Relaxed crystal structures

BeBr2 (Ibam), relaxed in r2SCAN+rVV10:
{"group": "Ibam", "cell": {"a": 5.492, "b": 10.361, "c": 5.52}, "sites": [["Be", "4a", 0, 0, 0.25], ["Br", "8j", 0.2185, 0.1162, 0]]}

SiO2 (I4/mcm), relaxed in r2SCAN+rVV10:
{"group": "I4/mcm", "cell": {"a": 5.617, "c": 4.691}, "sites": [["Si", "4b", 0, 0.5, 0.25], ["O", "8h", 0.1474, 0.6474, 0]]}

TiS2 (Ibam), relaxed in r2SCAN+rVV10:
{"group": "Ibam", "cell": {"a": 5.437, "b": 9.766, "c": 6.13}, "sites": [["Ti", "4a", 0, 0, 0.25], ["S", "8j", 0.2211, 0.1201, 0]]}
